Relaxed structures: Ga(010) on HfO2(101) (tetragonal zirconia structure)

The metal film is strained to fit the substrate, and the learned potential PET-MAD placed it. DFT then relaxed the substrate's upper half and the film's two nearest planes, with the rest of the film rigid.

The interface (72 Ga, 30 Hf and 60 O atoms), relaxed in r2SCAN+rVV10:
162
Lattice="-6.2853 -7.1372 0 6.2853 -10.7058 0 0 0 30.0021" pbc="T T F"
O -1.037 -12.677 5.5
O -1.037 -9.108 5.5
O 5.249 -9.108 5.5
O -1.037 -5.54 5.5
O -1.037 -1.971 5.5
O 1.784 -14.319 5.749
O 1.784 -10.75 5.749
O -4.501 -7.182 5.749
O 1.784 -7.182 5.749
O 1.784 -3.613 5.749
Hf 0.816 -16.124 6.359
Hf 0.816 -12.555 6.359
Hf -2.248 -10.643 6.448
Hf 4.037 -10.643 6.448
Hf 0.816 -8.986 6.359
Hf -2.248 -7.074 6.448
Hf 4.037 -7.074 6.448
Hf 0.816 -5.418 6.359
Hf -2.248 -3.506 6.448
Hf 0.816 -1.849 6.359
O -3.081 -12.484 7.045
O 3.204 -12.484 7.045
O -3.081 -8.916 7.045
O 3.204 -8.916 7.045
O -3.081 -5.347 7.045
O -0.379 -14.399 7.266
O -0.379 -10.83 7.266
O 5.906 -10.83 7.266
O -0.379 -7.262 7.266
O -0.379 -3.693 7.266
O 1.049 -16.176 8.417
O 1.049 -12.607 8.417
O 1.049 -9.038 8.417
O 1.049 -5.47 8.417
O 1.049 -1.901 8.417
O -2.503 -10.706 8.719
O 3.783 -10.706 8.719
O -2.503 -7.137 8.719
O 3.783 -7.137 8.719
O -2.503 -3.569 8.719
Hf -0.207 -14.274 9.303
Hf 2.936 -12.49 9.303
Hf -0.207 -10.706 9.303
Hf 6.078 -10.706 9.303
Hf -3.349 -8.921 9.303
Hf 2.936 -8.921 9.303
Hf -0.207 -7.137 9.303
Hf -3.349 -5.353 9.303
Hf 2.936 -5.353 9.303
Hf -0.207 -3.569 9.303
O -1.079 -12.523 9.831
O -1.063 -1.816 9.78
O -1.089 -8.918 9.868
O 5.238 -8.939 9.949
O -1.079 -5.395 9.911
O 1.718 -7.187 10.13
O 1.639 -14.251 10.178
O 1.641 -10.767 10.207
O -4.579 -7.163 10.211
O 1.596 -3.756 10.219
O -3.194 -9.184 11.297
O 3.117 -8.963 11.342
O 3.205 -12.389 11.397
O -3.118 -5.072 11.407
O -0.378 -7.225 11.542
O 3.163 -5.387 11.455
O 5.675 -10.822 11.603
O -0.679 -10.738 11.563
O -0.606 -14.283 11.691
O -0.666 -3.623 11.749
Hf 1.771 -14.297 12.2
Hf 1.936 -10.727 12.25
Hf 4.987 -9.023 12.176
Hf -1.352 -8.936 12.202
Hf 1.78 -7.233 12.157
Hf -1.272 -5.548 12.205
Hf 1.836 -3.648 12.248
Hf -1.254 -12.483 12.301
Hf -4.479 -7.232 12.256
Hf -1.305 -1.882 12.445
O 0.875 -16.131 12.583
O 0.891 -12.467 12.599
O 0.918 -1.868 12.633
O 0.913 -9.034 12.689
O 0.916 -5.462 12.72
O -2.552 -7.207 12.772
O -2.671 -10.456 13.396
O 3.784 -10.386 13.377
O 3.38 -7.35 13.437
O 3.332 -13.818 13.514
Ga -0.528 -8.27 15.12
Ga 0.572 -15.415 15.166
Ga -1.251 -12.58 15.201
Ga 1.354 -11.329 15.21
Ga -1.433 -5.764 15.158
Ga 0.628 -4.177 15.211
Ga -0.41 -1.733 15.201
Ga 2.693 -13.817 15.309
Ga -2.473 -10.069 15.273
Ga 3.55 -9.989 15.283
Ga 3.076 -7.25 15.325
Ga -4.668 -7.2 15.253
Ga 2.78 -4.887 16.749
Ga 5.836 -10.206 16.843
Ga -4.642 -9.401 16.836
Ga 1.57 -8.912 16.777
Ga -2.554 -7.744 16.831
Ga 0.639 -6.442 16.785
Ga -3.558 -5.31 16.832
Ga -1.29 -14.868 16.916
Ga 0.609 -13.113 16.94
Ga 3.773 -11.979 16.891
Ga -0.443 -10.544 16.898
Ga -1.411 -3.668 16.883
Ga 0.18 -17.491 19.27
Ga 1.227 -13.328 19.27
Ga -2.963 -12.138 19.27
Ga 3.134 -11.638 19.27
Ga -1.056 -10.449 19.27
Ga 2.275 -9.164 19.27
Ga -1.915 -7.975 19.27
Ga 4.181 -7.475 19.27
Ga -0.009 -6.285 19.27
Ga -4.199 -5.096 19.27
Ga -0.868 -3.811 19.27
Ga 1.039 -2.122 19.27
Ga -0.009 -15.207 20.695
Ga 3.323 -13.922 20.695
Ga -0.868 -12.733 20.695
Ga 1.039 -11.044 20.695
Ga -3.152 -9.854 20.695
Ga 4.37 -9.759 20.695
Ga 0.18 -8.569 20.695
Ga -4.01 -7.38 20.695
Ga 2.086 -6.88 20.695
Ga -2.104 -5.691 20.695
Ga 1.227 -4.406 20.695
Ga -1.056 -1.527 20.695
Ga 0.704 -15.409 23.052
Ga 2.61 -13.72 23.052
Ga -1.58 -12.53 23.052
Ga 1.751 -11.246 23.052
Ga -2.439 -10.056 23.052
Ga 3.657 -9.557 23.052
Ga -0.533 -8.367 23.052
Ga -4.723 -7.178 23.052
Ga 2.799 -7.082 23.052
Ga -1.392 -5.893 23.052
Ga 0.515 -4.204 23.052
Ga -0.344 -1.73 23.052
Ga -1.392 -14.814 24.477
Ga 0.515 -13.125 24.477
Ga 3.846 -11.841 24.477
Ga -0.344 -10.651 24.477
Ga 5.753 -10.151 24.477
Ga -4.534 -9.462 24.477
Ga 1.562 -8.962 24.477
Ga -2.628 -7.772 24.477
Ga 0.704 -6.488 24.477
Ga -3.487 -5.298 24.477
Ga 2.61 -4.799 24.477
Ga -1.58 -3.609 24.477

The substrate's slab alone (30 Hf and 60 O atoms), relaxed in r2SCAN+rVV10:
90
Lattice="-6.2853 -7.1372 0 6.2853 -10.7058 0 0 0 30.0021" pbc="T T F"
O -1.037 -12.677 5.5
O -1.037 -9.108 5.5
O 5.249 -9.108 5.5
O -1.037 -5.54 5.5
O -1.037 -1.971 5.5
O 1.784 -14.319 5.749
O 1.784 -10.75 5.749
O -4.501 -7.182 5.749
O 1.784 -7.182 5.749
O 1.784 -3.613 5.749
Hf 0.816 -16.124 6.359
Hf 0.816 -12.555 6.359
Hf -2.248 -10.643 6.448
Hf 4.037 -10.643 6.448
Hf 0.816 -8.986 6.359
Hf -2.248 -7.074 6.448
Hf 4.037 -7.074 6.448
Hf 0.816 -5.418 6.359
Hf -2.248 -3.506 6.448
Hf 0.816 -1.849 6.359
O -3.081 -12.484 7.045
O 3.204 -12.484 7.045
O -3.081 -8.916 7.045
O 3.204 -8.916 7.045
O -3.081 -5.347 7.045
O -0.379 -14.399 7.266
O -0.379 -10.83 7.266
O 5.906 -10.83 7.266
O -0.379 -7.262 7.266
O -0.379 -3.693 7.266
O 1.049 -16.176 8.417
O 1.049 -12.607 8.417
O 1.049 -9.038 8.417
O 1.049 -5.47 8.417
O 1.049 -1.901 8.417
O -2.503 -10.706 8.719
O 3.783 -10.706 8.719
O -2.503 -7.137 8.719
O 3.783 -7.137 8.719
O -2.503 -3.569 8.719
Hf -0.207 -14.274 9.303
Hf 2.936 -12.49 9.303
Hf -0.207 -10.706 9.303
Hf 6.078 -10.706 9.303
Hf -3.349 -8.921 9.303
Hf 2.936 -8.921 9.303
Hf -0.207 -7.137 9.303
Hf -3.349 -5.353 9.303
Hf 2.936 -5.353 9.303
Hf -0.207 -3.569 9.303
O -1.091 -12.498 9.905
O -1.092 -8.928 9.905
O 5.194 -8.931 9.907
O -1.095 -5.361 9.907
O -1.092 -1.794 9.905
O 1.674 -14.374 10.181
O 1.675 -10.812 10.181
O -4.608 -7.243 10.183
O 1.677 -7.244 10.18
O 1.677 -3.673 10.185
O 3.085 -12.586 11.345
O -3.195 -9.022 11.347
O 3.083 -9.028 11.341
O 3.086 -5.463 11.342
O -3.209 -5.443 11.339
O -0.471 -14.286 11.563
O -0.471 -10.711 11.554
O 5.822 -10.72 11.562
O -0.46 -7.145 11.554
O -0.47 -3.58 11.568
Hf -1.315 -8.889 12.143
Hf 1.89 -14.332 12.246
Hf -1.324 -12.456 12.152
Hf 1.899 -10.762 12.244
Hf 4.955 -8.898 12.153
Hf -4.394 -7.194 12.244
Hf 1.897 -7.192 12.246
Hf -1.34 -5.333 12.154
Hf 1.896 -3.629 12.248
Hf -1.328 -1.76 12.152
O 0.937 -16.104 12.868
O 0.932 -12.53 12.859
O 0.932 -8.966 12.861
O 0.943 -5.399 12.869
O 0.944 -1.828 12.869
O -2.515 -10.854 13.085
O 3.771 -10.844 13.084
O 3.763 -7.288 13.09
O -2.504 -7.239 13.071
O -2.528 -3.702 13.084

The strained film alone (72 Ga atoms), relaxed in r2SCAN+rVV10:
72
Lattice="-6.2853 -7.1372 0 6.2853 -10.7058 0 0 0 30.0021" pbc="T T F"
Ga 2.759 -13.534 14.512
Ga 0.677 -4.187 14.687
Ga 0.789 -15.444 14.819
Ga -0.992 -12.943 14.803
Ga -3.083 -9.62 14.803
Ga -4.828 -7.374 14.821
Ga -0.74 -1.84 14.855
Ga 1.384 -11.288 15.046
Ga -1.637 -5.725 14.982
Ga 3.388 -9.684 16.094
Ga -1.204 -8.108 16.185
Ga 3.076 -6.947 16.338
Ga -0.754 -10.746 16.681
Ga -3.538 -4.833 16.749
Ga 1.051 -13.371 16.814
Ga -3.307 -11.535 16.774
Ga 5.858 -10.519 16.799
Ga 0.562 -6.103 16.799
Ga -1.167 -3.709 16.82
Ga 1.235 -2.342 16.822
Ga -0.942 -15.088 16.938
Ga 3.604 -12.193 16.853
Ga 1.148 -8.822 16.982
Ga -3.467 -7.367 17.2
Ga 0.18 -17.491 19.27
Ga 1.227 -13.328 19.27
Ga -2.963 -12.138 19.27
Ga 3.134 -11.638 19.27
Ga -1.056 -10.449 19.27
Ga 2.275 -9.164 19.27
Ga -1.915 -7.975 19.27
Ga 4.181 -7.475 19.27
Ga -0.009 -6.285 19.27
Ga -4.199 -5.096 19.27
Ga -0.868 -3.811 19.27
Ga 1.039 -2.122 19.27
Ga -0.009 -15.207 20.695
Ga 3.323 -13.922 20.695
Ga -0.868 -12.733 20.695
Ga 1.039 -11.044 20.695
Ga -3.152 -9.854 20.695
Ga 4.37 -9.759 20.695
Ga 0.18 -8.569 20.695
Ga -4.01 -7.38 20.695
Ga 2.086 -6.88 20.695
Ga -2.104 -5.691 20.695
Ga 1.227 -4.406 20.695
Ga -1.056 -1.527 20.695
Ga 0.704 -15.409 23.052
Ga 2.61 -13.72 23.052
Ga -1.58 -12.53 23.052
Ga 1.751 -11.246 23.052
Ga -2.439 -10.056 23.052
Ga 3.657 -9.557 23.052
Ga -0.533 -8.367 23.052
Ga -4.723 -7.178 23.052
Ga 2.799 -7.082 23.052
Ga -1.392 -5.893 23.052
Ga 0.515 -4.204 23.052
Ga -0.344 -1.73 23.052
Ga -1.392 -14.814 24.477
Ga 0.515 -13.125 24.477
Ga 3.846 -11.841 24.477
Ga -0.344 -10.651 24.477
Ga 5.753 -10.151 24.477
Ga -4.534 -9.462 24.477
Ga 1.562 -8.962 24.477
Ga -2.628 -7.772 24.477
Ga 0.704 -6.488 24.477
Ga -3.487 -5.298 24.477
Ga 2.61 -4.799 24.477
Ga -1.58 -3.609 24.477

The substrate's slab alone (30 Hf and 60 O atoms), relaxed in r2SCAN+rVV10:
90
Lattice="-6.2853 -7.1372 0 6.2853 -10.7058 0 0 0 30.0021" pbc="T T F"
O -1.037 -12.677 5.5
O -1.037 -9.108 5.5
O 5.249 -9.108 5.5
O -1.037 -5.54 5.5
O -1.037 -1.971 5.5
O 1.784 -14.319 5.749
O 1.784 -10.75 5.749
O -4.501 -7.182 5.749
O 1.784 -7.182 5.749
O 1.784 -3.613 5.749
Hf 0.816 -16.124 6.359
Hf 0.816 -12.555 6.359
Hf -2.248 -10.643 6.448
Hf 4.037 -10.643 6.448
Hf 0.816 -8.986 6.359
Hf -2.248 -7.074 6.448
Hf 4.037 -7.074 6.448
Hf 0.816 -5.418 6.359
Hf -2.248 -3.506 6.448
Hf 0.816 -1.849 6.359
O -3.081 -12.484 7.045
O 3.204 -12.484 7.045
O -3.081 -8.916 7.045
O 3.204 -8.916 7.045
O -3.081 -5.347 7.045
O -0.379 -14.399 7.266
O -0.379 -10.83 7.266
O 5.906 -10.83 7.266
O -0.379 -7.262 7.266
O -0.379 -3.693 7.266
O 1.049 -16.176 8.417
O 1.049 -12.607 8.417
O 1.049 -9.038 8.417
O 1.049 -5.47 8.417
O 1.049 -1.901 8.417
O -2.503 -10.706 8.719
O 3.783 -10.706 8.719
O -2.503 -7.137 8.719
O 3.783 -7.137 8.719
O -2.503 -3.569 8.719
Hf -0.207 -14.274 9.303
Hf 2.936 -12.49 9.303
Hf -0.207 -10.706 9.303
Hf 6.078 -10.706 9.303
Hf -3.349 -8.921 9.303
Hf 2.936 -8.921 9.303
Hf -0.207 -7.137 9.303
Hf -3.349 -5.353 9.303
Hf 2.936 -5.353 9.303
Hf -0.207 -3.569 9.303
O -1.091 -12.494 9.901
O -1.091 -8.926 9.901
O 5.194 -8.926 9.901
O -1.091 -5.357 9.901
O -1.091 -1.789 9.901
O 1.674 -14.391 10.186
O 1.674 -10.823 10.186
O -4.611 -7.254 10.186
O 1.674 -7.254 10.186
O 1.674 -3.685 10.186
O 3.089 -12.612 11.343
O -3.196 -9.043 11.343
O 3.089 -9.043 11.343
O -3.196 -5.475 11.343
O 3.089 -5.475 11.343
O -0.474 -14.275 11.559
O -0.474 -10.707 11.559
O 5.811 -10.707 11.559
O -0.474 -7.138 11.559
O -0.474 -3.57 11.559
Hf 1.898 -14.337 12.246
Hf -1.322 -12.44 12.152
Hf 1.898 -10.768 12.246
Hf -1.322 -8.871 12.152
Hf 4.963 -8.871 12.152
Hf -4.387 -7.2 12.246
Hf 1.898 -7.2 12.246
Hf -1.322 -5.303 12.152
Hf 1.898 -3.631 12.246
Hf -1.322 -1.734 12.152
O 0.933 -16.104 12.861
O 0.933 -12.535 12.861
O 0.933 -8.967 12.861
O 0.933 -5.398 12.861
O 0.933 -1.83 12.861
O -2.524 -10.879 13.096
O 3.761 -10.879 13.096
O -2.524 -7.31 13.096
O 3.761 -7.31 13.096
O -2.524 -3.742 13.096

The strained film alone (72 Ga atoms), relaxed in r2SCAN+rVV10:
72
Lattice="-6.2853 -7.1372 0 6.2853 -10.7058 0 0 0 30.0021" pbc="T T F"
Ga 0.385 -14.891 14.472
Ga 2.842 -13.354 14.476
Ga -1.348 -12.164 14.476
Ga 1.433 -10.728 14.472
Ga -2.758 -9.538 14.472
Ga 3.89 -9.19 14.476
Ga -0.301 -8.001 14.476
Ga -4.491 -6.811 14.476
Ga 2.48 -6.564 14.472
Ga -1.71 -5.375 14.472
Ga 0.747 -3.837 14.476
Ga -0.663 -1.212 14.472
Ga -0.318 -16.887 16.366
Ga -1.694 -14.331 16.365
Ga 0.73 -12.724 16.366
Ga -3.461 -11.534 16.366
Ga 3.544 -11.357 16.365
Ga -0.647 -10.168 16.365
Ga -4.837 -8.978 16.365
Ga 1.777 -8.56 16.366
Ga -2.413 -7.371 16.366
Ga 0.401 -6.004 16.365
Ga -3.789 -4.815 16.365
Ga -1.366 -3.208 16.366
Ga 0.143 -17.052 18.842
Ga 2.05 -15.363 18.842
Ga -2.14 -14.173 18.842
Ga 1.191 -12.888 18.842
Ga -2.999 -11.699 18.842
Ga 3.098 -11.199 18.842
Ga -1.093 -10.01 18.842
Ga -5.283 -8.82 18.842
Ga 2.239 -8.725 18.842
Ga -1.952 -7.536 18.842
Ga -0.045 -5.846 18.842
Ga -0.904 -3.372 18.842
Ga -0.045 -14.768 20.267
Ga 3.286 -13.483 20.267
Ga -0.904 -12.294 20.267
Ga 5.193 -11.794 20.267
Ga 1.002 -10.605 20.267
Ga -3.188 -9.415 20.267
Ga 4.334 -9.32 20.267
Ga 0.144 -8.13 20.267
Ga -4.047 -6.941 20.267
Ga 2.05 -6.441 20.267
Ga -2.14 -5.252 20.267
Ga 1.191 -3.967 20.267
Ga 0.667 -14.97 22.624
Ga 2.574 -13.281 22.624
Ga -1.617 -12.091 22.624
Ga 1.715 -10.807 22.624
Ga -2.475 -9.617 22.624
Ga 3.621 -9.118 22.624
Ga -0.569 -7.928 22.624
Ga -4.759 -6.738 22.624
Ga 2.762 -6.643 22.624
Ga -1.428 -5.454 22.624
Ga 0.479 -3.765 22.624
Ga -0.38 -1.291 22.624
Ga -0.569 -16.849 24.049
Ga -1.428 -14.375 24.049
Ga 0.479 -12.686 24.049
Ga -3.712 -11.497 24.049
Ga 3.81 -11.401 24.049
Ga -0.38 -10.212 24.049
Ga -4.57 -9.022 24.049
Ga 1.526 -8.523 24.049
Ga -2.664 -7.333 24.049
Ga 0.667 -6.049 24.049
Ga -3.523 -4.859 24.049
Ga -1.617 -3.17 24.049
